Relaxed structures: Fm-3m GeTe(111) on R3m MoS2(0001)

4 cells of GeTe(111) on 7 of MoS2(0001), with [10-1] along [41-50]; the film is strained by +0.0% and +0.0% in the plane and +0.1% along its normal. The learned potential PET-MAD placed the film on the substrate, for up to three pairs of terminations. DFT then relaxed up to 6 Å on each side of the interface, with the rest of the substrate held and the rest of the film rigid, and the same atoms of each slab alone.

The strained slab of Fm-3m GeTe(111) alone (28 Ge and 28 Te atoms), relaxed in r2SCAN+rVV10:
56
Lattice="-1.5888 8.2555 0 -6.3551 -5.5037 0 0 0 38.4" pbc="T T F"
Ge -3.951 -0.015 7.512
Ge -4.745 4.113 7.512
Te -5.482 -4.593 8.835
Te -2.296 -1.85 8.842
Te -6.277 -0.466 8.835
Te -3.091 2.277 8.842
Ge -4.761 -2.297 10.374
Ge -5.555 1.831 10.374
Ge -1.587 0.47 10.852
Ge -2.382 4.598 10.852
Te -3.892 0.001 12.35
Te -0.712 2.752 12.332
Te -4.686 4.129 12.35
Te -1.506 6.879 12.332
Ge -5.505 -4.585 14.045
Ge -2.327 -1.833 14.045
Ge -6.299 -0.457 14.045
Ge -3.122 2.295 14.045
Te -4.711 -2.292 15.762
Te -1.533 0.46 15.762
Te -5.505 1.836 15.762
Te -2.327 4.588 15.762
Ge -3.916 0.002 17.48
Ge -0.739 2.753 17.48
Ge -4.711 4.129 17.48
Ge -1.533 6.881 17.48
Te -5.505 -4.585 19.197
Te -2.327 -1.833 19.197
Te -6.299 -0.457 19.197
Te -3.122 2.295 19.197
Ge -4.711 -2.292 20.914
Ge -1.533 0.46 20.914
Ge -5.505 1.836 20.914
Ge -2.327 4.588 20.914
Te -3.916 0.002 22.631
Te -0.739 2.753 22.631
Te -4.711 4.129 22.631
Te -1.533 6.881 22.631
Ge -5.505 -4.585 24.348
Ge -2.327 -1.833 24.348
Ge -6.299 -0.457 24.348
Ge -3.122 2.295 24.348
Te -1.588 0.451 26.03
Te -2.382 4.579 26.03
Te -4.728 -2.295 26.116
Te -5.522 1.833 26.116
Ge -3.849 0.013 27.583
Ge -4.643 4.141 27.583
Ge -0.704 2.769 28.089
Ge -1.498 6.896 28.089
Te -5.574 -4.595 29.622
Te -2.362 -1.832 29.648
Te -6.368 -0.467 29.622
Te -3.156 2.296 29.648
Ge -1.542 0.465 31.019
Ge -2.337 4.593 31.019
